Relaxed structures: CdSbO2Cl

Films of CdSbO2Cl with (010) faces were cut to different thicknesses. Each has the bulk's composition, and bare surfaces. Indices refer to the conventional cell of the ordered crystal (P21/m). The in-plane lattice was held at the bulk's, and all atoms relaxed.

CdSbO2Cl (P21/m), relaxed in PBEsol:
{"group": "P2_1/m", "cell": {"a": 6.061, "b": 3.992, "c": 7.533, "beta": 103.14}, "sites": [["Cd", "2e", 0.1845, 0.75, 0.4266], ["Cl", "2e", 0.4453, 0.25, 0.6761], ["O", "2e", 0.0147, 0.25, 0.346], ["O", "2e", 0.0437, 0.25, 0.9156], ["Sb", "2e", 0.1782, 0.75, 0.9078]]}

The (010) surface of CdSbO2Cl (P21/m), 6.0 Å film, relaxed in r2SCAN:
15
Lattice="7.6271 -0.0515 0 -1.4349 5.9937 0 0 0 16.9922" pbc="T T F"
Cl 4.319 2.889 6.259
O 7.085 0.126 6.522
Sb -0.469 4.898 6.526
Cd 3.137 4.975 6.66
O 1.173 5.97 6.706
O 5.056 0.122 8.496
Sb 6.884 0.861 8.496
Cd 3.115 1.287 8.496
Cl 1.68 3.309 8.496
O -0.918 5.109 8.496
Cd 3.137 4.975 10.332
O 1.173 5.97 10.286
O 7.085 0.126 10.47
Sb -0.469 4.898 10.467
Cl 4.319 2.889 10.733

The (010) surface of CdSbO2Cl (P21/m), 6.0 Å film, relaxed in PBEsol:
15
Lattice="7.5332 0 0 -1.3774 5.9026 0 0 0 16.9922" pbc="T T F"
Cl 4.35 2.874 6.263
O 6.966 0.192 6.505
Sb -0.437 4.805 6.516
Cd 3.168 4.929 6.643
O 1.209 5.901 6.663
O 4.961 0.151 8.496
Sb 6.782 0.931 8.496
Cd 3.024 1.248 8.496
Cl 1.655 3.27 8.496
O -0.873 5.052 8.496
Cd 3.168 4.929 10.349
O 1.209 5.901 10.329
O 6.966 0.192 10.488
Sb -0.437 4.805 10.476
Cl 4.35 2.874 10.73

The (010) surface of CdSbO2Cl (P21/m), 8.0 Å film, relaxed in r2SCAN:
20
Lattice="7.6271 -0.0515 0 -1.4349 5.9937 0 0 0 18.9883" pbc="T T F"
Cl 3.97 2.319 6.221
O 5.425 5.503 6.517
O 1.081 5.461 6.636
Cd 3.077 4.497 6.836
Sb -0.566 4.43 6.877
Sb 6.683 0.736 8.173
Cd 2.928 0.929 8.309
O 3.531 5.812 8.546
O -0.813 5.429 8.619
Cl 1.538 3.033 8.866
Cl 4.654 2.909 10.122
O 2.661 0.13 10.442
O 7.005 0.513 10.369
Cd 3.264 5.013 10.679
Sb -0.491 5.206 10.815
Sb 6.758 1.512 12.111
Cd 3.116 1.445 12.152
O 5.111 0.481 12.352
O 0.768 0.439 12.471
Cl 2.222 3.623 12.768

The (010) surface of CdSbO2Cl (P21/m), 8.0 Å film, relaxed in PBEsol:
20
Lattice="7.5332 0 0 -1.3774 5.9026 0 0 0 18.9883" pbc="T T F"
Cl 4.029 2.268 6.262
O 5.379 5.464 6.503
O 1.126 5.372 6.581
Cd 3.11 4.43 6.824
Sb -0.513 4.32 6.876
Sb 6.584 0.796 8.167
Cd 2.86 0.896 8.285
O -0.739 5.351 8.614
O 3.506 5.736 8.55
Cl 1.518 2.988 8.819
Cl 4.638 2.914 10.169
O 2.65 0.166 10.438
O 6.894 0.551 10.374
Cd 3.296 5.007 10.704
Sb -0.429 5.107 10.821
Sb 6.669 1.582 12.113
Cd 3.045 1.473 12.164
O 5.03 0.53 12.408
O 0.777 0.439 12.485
Cl 2.127 3.635 12.726

The (010) surface of CdSbO2Cl (P21/m), 8.0 Å film, relaxed in HSE06:
20
Lattice="7.6289 -0.0368 0 -1.4233 6.0451 0 0 0 18.9883" pbc="T T F"
Cl 3.992 2.389 6.209
O 5.476 5.603 6.493
O 1.092 5.523 6.661
Sb -0.558 4.499 6.87
Cd 3.057 4.527 6.853
Sb 6.693 0.738 8.162
Cd 2.95 0.947 8.3
O 3.557 5.865 8.536
O -0.837 5.453 8.62
Cl 1.555 3.029 8.817
Cl 4.65 2.979 10.171
O 7.043 0.555 10.368
O 2.648 0.143 10.452
Cd 3.256 5.061 10.688
Sb -0.488 5.27 10.826
Cd 3.148 1.482 12.135
Sb 6.764 1.51 12.118
O 5.113 0.485 12.327
O 0.729 0.406 12.495
Cl 2.213 3.619 12.779

The (010) surface of CdSbO2Cl (P21/m), 10.0 Å film, relaxed in r2SCAN:
25
Lattice="7.6271 -0.0515 0 -1.4349 5.9937 0 0 0 20.9844" pbc="T T F"
Cl 4.327 2.805 6.301
O 6.951 0.116 6.49
Sb -0.503 4.965 6.569
O 1.202 5.953 6.6
Cd 3.162 4.917 6.652
Sb 6.759 0.946 8.413
O 5.033 -0.017 8.546
Cd 3.045 1.151 8.485
O -0.75 5.554 8.482
Cl 1.687 3.292 8.551
O 2.591 0.075 10.492
O 7.051 0.195 10.492
Cl 4.502 2.697 10.492
Sb -0.453 4.887 10.492
Cd 3.187 4.902 10.492
O 5.033 -0.017 12.439
Cl 1.687 3.292 12.433
Cd 3.045 1.151 12.5
O -0.75 5.554 12.503
Sb 6.759 0.946 12.572
Cd 3.162 4.917 14.333
Sb -0.503 4.965 14.416
O 1.202 5.953 14.384
O 6.951 0.116 14.494
Cl 4.327 2.805 14.684

The (010) surface of CdSbO2Cl (P21/m), 10.0 Å film, relaxed in PBEsol:
25
Lattice="7.5332 0 0 -1.3774 5.9026 0 0 0 20.9844" pbc="T T F"
Cl 4.362 2.768 6.35
O 6.834 0.158 6.476
O 1.242 5.876 6.547
Sb -0.458 4.856 6.572
Cd 3.194 4.868 6.635
Sb 6.653 1.026 8.401
O 4.944 0.011 8.543
Cd 2.968 1.132 8.464
Cl 1.64 3.251 8.526
O -0.675 5.507 8.479
O 2.583 0.098 10.492
O 6.953 0.286 10.492
Cl 4.477 2.698 10.492
Sb -0.409 4.809 10.492
Cd 3.209 4.867 10.492
O 4.944 0.011 12.441
Cd 2.968 1.132 12.52
Cl 1.64 3.251 12.459
O -0.675 5.507 12.506
Sb 6.653 1.026 12.583
Cd 3.194 4.868 14.349
Sb -0.458 4.856 14.412
O 1.242 5.876 14.438
O 6.834 0.158 14.508
Cl 4.362 2.768 14.634

The (010) surface of CdSbO2Cl (P21/m), 10.0 Å film, relaxed in HSE06:
25
Lattice="7.6289 -0.0368 0 -1.4233 6.0451 0 0 0 20.9844" pbc="T T F"
Cl 4.365 3.091 5.908
O 7.09 0.322 6.474
Sb -0.503 5.097 6.508
Cd 3.054 4.935 6.617
O 2.624 0.019 6.661
Sb 6.783 0.91 8.424
Cl 1.745 3.256 8.489
O -0.822 5.468 8.47
O 3.622 6.006 8.499
Cd 3.04 1.104 8.554
O 7.024 0.072 10.492
Cl 4.484 2.679 10.492
Sb -0.47 4.837 10.492
Cd 3.265 4.943 10.492
O 1.143 6.026 10.492
Cd 3.04 1.104 12.43
Cl 1.745 3.256 12.496
O -0.822 5.468 12.515
O 3.622 6.006 12.485
Sb 6.783 0.91 12.561
O 2.624 0.019 14.323
Cd 3.054 4.935 14.367
O 7.09 0.322 14.51
Sb -0.503 5.097 14.477
Cl 4.365 3.091 15.076

The (010) surface of CdSbO2Cl (P21/m), 12.0 Å film, relaxed in r2SCAN:
30
Lattice="7.6271 -0.0515 0 -1.4349 5.9937 0 0 0 22.9805" pbc="T T F"
Cl 4.014 2.159 6.294
O 5.367 5.376 6.538
O 1.036 5.322 6.611
Sb -0.617 4.281 6.784
Cd 3.017 4.329 6.798
Sb 6.632 0.489 8.287
Cd 2.88 0.721 8.358
O -0.847 5.153 8.59
O 3.463 5.566 8.573
Cl 1.48 2.839 8.756
Cl 4.442 2.553 10.342
O 6.924 0.035 10.447
O 1.118 5.9 10.474
Sb -0.523 4.799 10.72
Cd 3.163 4.767 10.678
Sb 6.715 1.143 12.26
Cd 3.029 1.175 12.303
O 5.074 0.042 12.507
O -0.732 5.907 12.533
Cl 1.75 3.389 12.638
Cl 4.712 3.103 14.224
O 2.729 0.376 14.407
O 7.039 0.789 14.391
Cd 3.312 5.221 14.623
Sb -0.44 5.453 14.693
Cd 3.175 1.613 16.182
Sb 6.809 1.661 16.197
O 0.825 0.566 16.443
O 5.156 0.62 16.369
Cl 2.178 3.783 16.686

The (010) surface of CdSbO2Cl (P21/m), 12.0 Å film, relaxed in PBEsol:
30
Lattice="7.5332 0 0 -1.3774 5.9026 0 0 0 22.9805" pbc="T T F"
Cl 4.049 2.094 6.329
O 5.32 5.315 6.515
O 1.085 5.219 6.555
Sb -0.561 4.155 6.78
Cd 3.06 4.259 6.776
Sb 6.537 0.544 8.268
Cd 2.815 0.678 8.329
O -0.774 5.073 8.575
O 3.443 5.48 8.572
Cl 1.451 2.779 8.727
O 6.837 0.107 10.437
Cl 4.429 2.54 10.36
O 1.161 5.826 10.468
Sb -0.47 4.696 10.719
Cd 3.188 4.728 10.685
Cd 2.968 1.174 12.295
Sb 6.626 1.207 12.261
O 4.994 0.077 12.513
O -0.681 5.796 12.544
Cl 1.727 3.363 12.621
Cl 4.705 3.123 14.254
O 2.713 0.422 14.408
O 6.929 0.83 14.406
Cd 3.341 5.224 14.652
Sb -0.381 5.359 14.713
Cd 3.096 1.644 16.204
Sb 6.717 1.748 16.2
O 5.071 0.684 16.425
O 0.836 0.588 16.466
Cl 2.107 3.809 16.652

The (010) surface of CdSbO2Cl (P21/m), 12.0 Å film, relaxed in HSE06:
30
Lattice="7.6289 -0.0368 0 -1.4233 6.0451 0 0 0 22.9805" pbc="T T F"
Cl 4.033 2.232 6.268
O 5.422 5.473 6.521
O 1.049 5.385 6.641
Sb -0.603 4.349 6.779
Cd 2.996 4.352 6.815
Sb 6.643 0.482 8.278
Cd 2.909 0.746 8.351
O -0.871 5.166 8.596
O 3.488 5.615 8.559
Cl 1.48 2.828 8.705
Cl 4.435 2.604 10.366
O 6.929 0.043 10.453
O 1.13 5.949 10.467
Cd 3.182 4.826 10.682
Sb -0.512 4.859 10.725
Sb 6.718 1.149 12.255
Cd 3.024 1.182 12.298
O 5.076 0.06 12.513
O -0.724 5.965 12.528
Cl 1.77 3.404 12.614
Cl 4.725 3.18 14.275
O 2.718 0.394 14.422
O 7.077 0.842 14.384
Cd 3.297 5.262 14.63
Sb -0.437 5.527 14.703
Cd 3.21 1.656 16.165
Sb 6.809 1.659 16.202
O 5.157 0.623 16.339
O 0.784 0.536 16.46
Cl 2.172 3.776 16.712
